Relaxed structures: BaPtAs2O8

In BaPtAs2O8, one As atom in 6 was replaced by Sn, Sb or Bi. All runs used one cell of 36 atoms, in which the atoms and the lattice relaxed.

BaPtAs2O8 (C2/m), relaxed in HSE06:
{"group": "C2/m", "cell": {"a": 8.231, "b": 5.416, "c": 7.906, "beta": 94.31}, "sites": [["As", "4i", 0.1309, 0.5, 0.3058], ["Ba", "2a", 0, 0, 0], ["O", "4i", 0.1922, 0.5, 0.1113], ["O", "4i", 0.2402, 0, 0.5194], ["O", "8j", 0.0068, 0.2462, 0.3134], ["Pt", "2c", 0, 0, 0.5]]}

BaPtAs2O8 (C2/m), relaxed in PBEsol:
{"group": "C2/m", "cell": {"a": 8.142, "b": 5.434, "c": 7.832, "beta": 94.78}, "sites": [["As", "4i", 0.1285, 0.5, 0.305], ["Ba", "2a", 0, 0, 0], ["O", "4i", 0.1899, 0.5, 0.1068], ["O", "4i", 0.2438, 0, 0.5116], ["O", "8j", 0.0002, 0.245, 0.6905], ["Pt", "2c", 0, 0, 0.5]]}

BaPtAs2O8 (C2/m), relaxed in r2SCAN+D3(BJ)-ATM:
{"group": "C2/m", "cell": {"a": 8.099, "b": 5.427, "c": 7.855, "beta": 95.47}, "sites": [["As", "4i", 0.125, 0.5, 0.3047], ["Ba", "2a", 0, 0, 0], ["O", "4i", 0.1865, 0.5, 0.1091], ["O", "4i", 0.2458, 0, 0.5136], ["O", "8j", 0.0027, 0.2467, 0.6901], ["Pt", "2c", 0, 0, 0.5]]}

Sn substituting for As in BaPtAs2O8 (C2/m), 1 in 6, spin-polarized, relaxed in HSE06:
36
Lattice="-0.5352 0 7.9579 8.247 0 -0.0265 -4.1235 8.1794 0.0132" pbc="T T T"
Ba 4.183 2.707 0.032
Ba 0.06 5.472 0.045
O 5.568 0 0.901
O 1.6 2.837 0.909
O -2.524 5.342 0.922
As 4.972 0 2.443
O -0.131 1.367 2.387
As 0.93 2.738 2.412
As 5.053 5.441 2.399
O 3.993 6.813 2.374
O -0.109 4.087 2.51
O 4.014 4.093 2.497
O 3.995 1.397 2.556
O -0.129 6.782 2.569
O 6.004 0 3.779
Pt 7.958 0 3.8
O 1.88 2.581 3.815
O -2.243 5.599 3.828
O 1.593 0 3.89
Pt 3.858 2.767 4.006
Pt -0.266 5.413 4.019
O 5.819 2.824 4.129
O 1.696 5.356 4.143
O -0.401 1.319 5.314
O 3.723 6.86 5.301
O 3.762 1.539 5.513
As -1.432 2.69 5.504
O -0.409 4.06 5.477
O 3.714 4.119 5.464
As 2.692 5.49 5.491
O -0.361 6.641 5.527
Sn 2.585 0 5.643
O 6.261 2.575 7.03
O 2.137 5.604 7.043
O 1.923 0 7.409
Ba 7.628 0 7.861

Sn substituting for As in BaPtAs2O8 (C2/m), 1 in 6, spin-polarized, relaxed in PBEsol (doubtful):
36
Lattice="-0.5623 0 7.8764 8.1518 0 -0.0604 -4.0759 8.2031 0.0302" pbc="T T T"
Ba 4.102 2.587 -0.011
Ba 0.026 5.616 0.019
O 1.545 2.69 0.844
O 5.529 0 0.89
O -2.531 5.513 0.874
As 4.958 5.483 2.338
As 4.892 0 2.431
O -0.252 1.384 2.394
As 0.882 2.72 2.368
O -0.128 4.123 2.406
O 3.947 4.08 2.376
O 3.824 6.819 2.364
O 3.881 1.408 2.485
O -0.195 6.795 2.516
O 1.581 0 3.73
Pt 7.822 0 3.764
O 1.827 2.707 3.817
O -2.249 5.496 3.847
O 5.844 0 3.851
Pt 3.802 2.786 3.927
O 5.766 2.786 4.008
Pt -0.274 5.417 3.957
O 1.69 5.417 4.038
O -0.349 1.321 5.321
O 3.727 6.882 5.291
O 3.733 1.542 5.424
O -0.381 4.081 5.443
O 3.695 4.122 5.413
Sn 2.495 0 5.469
As -1.419 2.692 5.483
As 2.657 5.511 5.453
O -0.343 6.661 5.454
O 6.158 2.599 6.982
O 2.082 5.604 7.012
O 2.009 0 7.323
Ba -0.523 0 7.872

Sn substituting for As in BaPtAs2O8 (C2/m), 1 in 6, spin-polarized, relaxed in r2SCAN:
36
Lattice="-0.5917 0 7.9355 8.1539 0 -0.0911 -4.0769 8.2056 0.0456" pbc="T T T"
Ba 4.114 2.664 -0.019
Ba 0.037 5.541 0.026
O 5.51 0 0.879
O 1.52 2.744 0.868
O -2.557 5.462 0.914
As 4.935 5.477 2.338
As 4.868 0 2.407
O -0.241 1.382 2.404
As 0.858 2.729 2.384
O -0.153 4.11 2.448
O 3.924 4.096 2.403
O 3.836 6.824 2.358
O 3.874 1.4 2.49
O -0.203 6.806 2.535
O 1.562 0 3.81
O 5.841 0 3.8
Pt 7.814 0 3.756
O 1.803 2.651 3.812
Pt 3.788 2.78 3.946
O -2.274 5.554 3.857
O 5.761 2.806 4.037
Pt -0.289 5.426 3.992
O 1.684 5.4 4.082
O 3.691 6.882 5.307
O -0.386 1.324 5.353
O 3.692 4.133 5.425
O 3.719 1.54 5.454
As -1.424 2.703 5.517
O -0.385 4.072 5.471
As 2.653 5.503 5.472
O -0.358 6.665 5.5
Sn 2.507 0 5.55
O 6.161 2.623 6.98
O 2.084 5.582 7.025
O 1.965 0 7.376
Ba 7.561 0 7.819

Sn substituting for As in BaPtAs2O8 (C2/m), 1 in 6, spin-polarized, relaxed in r2SCAN+D3(BJ)-ATM:
36
Lattice="-0.609 0 7.8995 8.0998 0 -0.1126 -4.0499 8.191 0.0563" pbc="T T T"
Ba 4.09 2.668 -0.03
Ba 0.04 5.523 0.026
O 1.494 2.741 0.849
O 5.464 0 0.853
O -2.556 5.45 0.906
As 4.882 5.467 2.308
O 3.783 6.812 2.33
As 4.815 0 2.378
O -0.267 1.379 2.387
As 0.832 2.724 2.364
O -0.179 4.102 2.432
O 3.871 4.089 2.375
O 3.823 1.399 2.46
O -0.227 6.792 2.516
Pt 7.75 0 3.717
O 1.552 0 3.776
O 5.779 0 3.776
O 1.77 2.648 3.796
Pt 3.753 2.774 3.917
O -2.28 5.543 3.852
O 5.724 2.8 3.995
Pt -0.297 5.417 3.973
O 1.674 5.391 4.051
O -0.378 1.32 5.336
O 3.672 6.871 5.279
O 3.696 1.535 5.423
O 3.675 4.125 5.396
As 2.636 5.492 5.444
Sn 2.48 0 5.524
As -1.414 2.699 5.501
O -0.375 4.066 5.453
O -0.354 6.656 5.48
O 6.115 2.624 6.941
O 2.065 5.567 6.997
O 1.943 0 7.349
Ba 7.487 0 7.761

Sb substituting for As in BaPtAs2O8 (C2/m), 1 in 6, relaxed in HSE06:
36
Lattice="-0.5308 0 7.8931 8.2882 0 -0.0185 -4.1441 8.196 0.0093" pbc="T T T"
Ba 4.236 2.796 0.061
Ba 0.091 5.399 0.07
O 5.574 0 0.874
O 1.621 2.895 0.905
O -2.523 5.301 0.914
As 4.995 0 2.425
O -0.07 1.371 2.367
As 0.963 2.753 2.415
As 5.107 5.443 2.406
O 4.074 6.825 2.358
O 4.007 1.401 2.521
O -0.112 4.089 2.515
O 4.032 4.107 2.506
O -0.137 6.795 2.531
O 6.025 0 3.746
Pt 8.01 0 3.788
O 1.904 2.726 3.815
O -2.24 5.47 3.825
O 1.665 0 3.875
Pt 3.879 2.769 3.977
Pt -0.265 5.427 3.986
O 5.85 2.756 4.097
O 1.706 5.44 4.106
O -0.387 1.331 5.288
O 3.758 6.865 5.279
O -0.422 4.075 5.444
O 3.722 4.12 5.435
As 2.714 5.509 5.444
Sb 2.567 0 5.507
O 3.739 1.49 5.48
As -1.43 2.687 5.454
O -0.406 6.706 5.489
O 6.284 2.583 6.985
O 2.14 5.613 6.994
O 1.904 0 7.219
Ba 7.593 0 7.809

Sb substituting for As in BaPtAs2O8 (C2/m), 1 in 6, relaxed in PBEsol:
36
Lattice="-0.5585 0 7.8067 8.2008 0 -0.053 -4.1004 8.2197 0.0265" pbc="T T T"
Ba 4.202 2.787 0.049
Ba 0.101 5.432 0.076
O 5.494 0 0.813
O 1.591 2.916 0.853
O -2.509 5.304 0.88
O -0.136 1.373 2.299
As 5.027 5.458 2.35
O 3.965 6.847 2.272
As 4.908 0 2.379
O 3.901 1.417 2.449
As 0.926 2.762 2.376
O 3.923 4.116 2.439
O -0.178 4.103 2.466
O -0.2 6.803 2.475
O 1.659 0 3.74
O 5.913 0 3.747
Pt 7.907 0 3.697
O 1.836 2.735 3.827
Pt 3.821 2.776 3.922
Pt -0.28 5.443 3.948
O -2.265 5.485 3.854
O 5.803 2.763 3.968
O 1.703 5.456 3.994
O -0.34 1.326 5.248
O 3.76 6.894 5.221
Sb 2.51 0 5.434
O 3.724 1.491 5.43
As -1.414 2.692 5.406
O -0.394 4.099 5.427
O 3.707 4.121 5.4
As 2.686 5.528 5.38
O -0.377 6.729 5.457
O 6.208 2.569 6.916
O 2.108 5.651 6.943
O 1.874 0 7.177
Ba 7.469 0 7.671

Sb substituting for As in BaPtAs2O8 (C2/m), 1 in 6, relaxed in r2SCAN:
36
Lattice="-0.5924 0 7.869 8.199 0 -0.0891 -4.0995 8.2227 0.0446" pbc="T T T"
Ba 4.174 2.792 0.015
Ba 0.074 5.43 0.059
O 5.507 0 0.825
O 1.542 2.847 0.869
O -2.558 5.376 0.914
As 4.989 5.474 2.347
O 3.926 6.843 2.318
As 4.895 0 2.37
O -0.173 1.379 2.363
O 3.894 1.404 2.446
As 0.889 2.749 2.391
O 3.924 4.119 2.426
O -0.176 4.104 2.471
O -0.206 6.819 2.491
O 5.875 0 3.741
Pt 7.872 0 3.727
O 1.631 0 3.809
O 1.819 2.736 3.811
Pt 3.811 2.778 3.918
O -2.281 5.487 3.856
O 5.796 2.764 3.991
Pt -0.289 5.444 3.962
O 1.697 5.459 4.036
O -0.384 1.334 5.317
O 3.715 6.889 5.273
O 3.712 1.493 5.433
O -0.399 4.089 5.438
O 3.701 4.134 5.394
As 2.672 5.516 5.412
Sb 2.528 0 5.461
As -1.428 2.706 5.457
O -0.388 6.729 5.478
O 6.185 2.633 6.92
O 2.085 5.59 6.965
O 1.909 0 7.203
Ba 7.484 0 7.732

Sb substituting for As in BaPtAs2O8 (C2/m), 1 in 6, relaxed in r2SCAN+D3(BJ)-ATM:
36
Lattice="-0.6112 0 7.8359 8.1401 0 -0.1128 -4.0701 8.2089 0.0564" pbc="T T T"
Ba 4.141 2.787 -0.001
Ba 0.071 5.422 0.056
O 5.459 0 0.799
O 1.511 2.83 0.85
O -2.559 5.379 0.906
As 4.839 0 2.339
As 4.93 5.468 2.316
O 3.863 6.832 2.295
O -0.207 1.377 2.352
O 3.839 1.402 2.414
As 0.86 2.741 2.372
O 3.87 4.11 2.394
O -0.2 4.098 2.45
O -0.231 6.807 2.47
O 5.805 0 3.72
Pt 7.8 0 3.692
O 1.617 0 3.78
O 1.783 2.732 3.795
Pt 3.773 2.773 3.886
O 5.757 2.758 3.947
Pt -0.297 5.436 3.943
O -2.287 5.477 3.851
O 1.687 5.451 4.004
O -0.378 1.331 5.307
O 3.692 6.878 5.251
Sb 2.504 0 5.435
O 3.689 1.49 5.402
As -1.418 2.705 5.443
O -0.387 4.083 5.419
O 3.683 4.126 5.363
As 2.652 5.504 5.387
O -0.381 6.719 5.458
O 6.132 2.638 6.881
O 2.062 5.571 6.938
O 1.896 0 7.18
Ba 7.413 0 7.68

Bi substituting for As in BaPtAs2O8 (C2/m), 1 in 6, relaxed in HSE06:
36
Lattice="-0.5195 0 7.9007 8.3043 0 -0.0058 -4.1522 8.2167 0.0029" pbc="T T T"
Ba 4.281 2.796 0.092
Ba 0.129 5.421 0.095
O 5.554 0 0.906
O 1.665 2.945 0.92
O -2.487 5.271 0.923
O -0.069 1.394 2.322
O 4.083 6.822 2.319
As 0.983 2.768 2.416
As 5.135 5.449 2.413
As 4.983 0 2.463
O -0.098 4.094 2.527
O 4.054 4.122 2.525
O 4.011 1.409 2.56
O -0.141 6.807 2.563
O 1.654 0 3.722
Pt 8.026 0 3.734
O 6.035 0 3.763
O 1.914 2.723 3.829
O -2.238 5.493 3.832
Pt 3.892 2.787 4.008
Pt -0.26 5.43 4.011
O 5.867 2.772 4.119
O 1.714 5.445 4.122
O -0.35 1.327 5.231
O 3.803 6.889 5.228
As -1.409 2.672 5.445
As 2.743 5.545 5.442
Bi 2.462 0 5.525
O 3.762 1.537 5.519
O -0.416 4.069 5.463
O 3.736 4.148 5.46
O -0.39 6.68 5.522
O 6.332 2.514 6.989
O 2.18 5.702 6.992
O 1.882 0 7.377
Ba 7.535 0 7.813

Bi substituting for As in BaPtAs2O8 (C2/m), 1 in 6, relaxed in PBEsol:
36
Lattice="-0.5465 0 7.8122 8.2248 0 -0.039 -4.1124 8.2414 0.0195" pbc="T T T"
Ba 4.245 2.782 0.08
Ba 0.133 5.459 0.1
O 5.488 0 0.851
O 1.638 2.957 0.87
O -2.475 5.285 0.89
O 3.966 6.839 2.24
O -0.147 1.402 2.259
As 4.902 0 2.418
As 0.949 2.771 2.378
As 5.062 5.47 2.359
O 3.91 1.426 2.487
O -0.157 4.107 2.476
O 3.956 4.134 2.457
O -0.203 6.815 2.506
O 1.625 0 3.586
Pt 7.923 0 3.644
O 5.924 0 3.768
O 1.854 2.73 3.841
O -2.258 5.511 3.86
Pt 3.842 2.796 3.951
O 5.828 2.787 3.986
Pt -0.27 5.446 3.97
O 1.715 5.455 4.005
O -0.316 1.318 5.192
O 3.797 6.923 5.172
As -1.397 2.682 5.395
O -0.383 4.09 5.442
O 3.729 4.152 5.422
As 2.715 5.56 5.376
Bi 2.413 0 5.45
O 3.766 1.54 5.461
O -0.347 6.701 5.48
O 6.258 2.512 6.918
O 2.146 5.729 6.938
O 1.86 0 7.341
Ba 7.441 0 7.676

Bi substituting for As in BaPtAs2O8 (C2/m), 1 in 6, relaxed in r2SCAN:
36
Lattice="-0.5796 0 7.8766 8.2187 0 -0.0746 -4.1093 8.2447 0.0373" pbc="T T T"
Ba 4.223 2.788 0.05
Ba 0.113 5.456 0.087
O 5.495 0 0.866
O 1.589 2.902 0.884
O -2.52 5.343 0.921
O -0.177 1.407 2.315
O 3.932 6.838 2.278
As 4.884 0 2.412
As 0.911 2.764 2.391
O 3.95 4.135 2.448
As 5.021 5.48 2.354
O 3.899 1.413 2.488
O -0.159 4.11 2.485
O -0.21 6.832 2.525
O 1.606 0 3.644
Pt 7.889 0 3.668
O 5.886 0 3.764
O 1.832 2.732 3.825
O -2.278 5.513 3.862
Pt 3.827 2.795 3.951
O 5.817 2.783 4.015
Pt -0.282 5.449 3.988
O 1.708 5.462 4.052
O 3.761 6.917 5.218
O -0.348 1.327 5.256
As -1.405 2.692 5.448
O 3.719 4.162 5.422
As 2.704 5.552 5.41
Bi 2.414 0 5.482
O 3.743 1.541 5.47
O -0.391 4.083 5.459
O -0.367 6.704 5.507
O 6.239 2.56 6.927
O 2.129 5.684 6.964
O 1.896 0 7.375
Ba 7.433 0 7.732

Bi substituting for As in BaPtAs2O8 (C2/m), 1 in 6, relaxed in r2SCAN+D3(BJ)-ATM:
36
Lattice="-0.6001 0 7.8425 8.1584 0 -0.1001 -4.0792 8.2293 0.05" pbc="T T T"
Ba 4.19 2.783 0.033
Ba 0.111 5.446 0.083
O 5.448 0 0.839
O 1.556 2.883 0.862
O -2.524 5.346 0.912
O -0.213 1.405 2.304
As 4.96 5.473 2.321
O 3.867 6.824 2.254
As 4.827 0 2.38
As 0.881 2.756 2.371
O 3.895 4.125 2.414
O 3.843 1.412 2.453
O -0.184 4.104 2.464
O -0.236 6.818 2.503
O 1.589 0 3.615
Pt 7.813 0 3.631
O 5.815 0 3.742
O 1.796 2.727 3.807
Pt 3.789 2.789 3.918
O -2.284 5.502 3.857
O 5.776 2.776 3.969
Pt -0.291 5.44 3.968
O 1.697 5.453 4.019
O -0.343 1.323 5.246
O 3.736 6.906 5.196
O 3.717 1.536 5.437
As -1.396 2.691 5.434
O -0.379 4.076 5.44
O 3.701 4.153 5.39
As 2.683 5.539 5.384
Bi 2.386 0 5.456
O -0.362 6.693 5.487
O 6.185 2.567 6.886
O 2.105 5.663 6.936
O 1.883 0 7.353
Ba 7.361 0 7.676
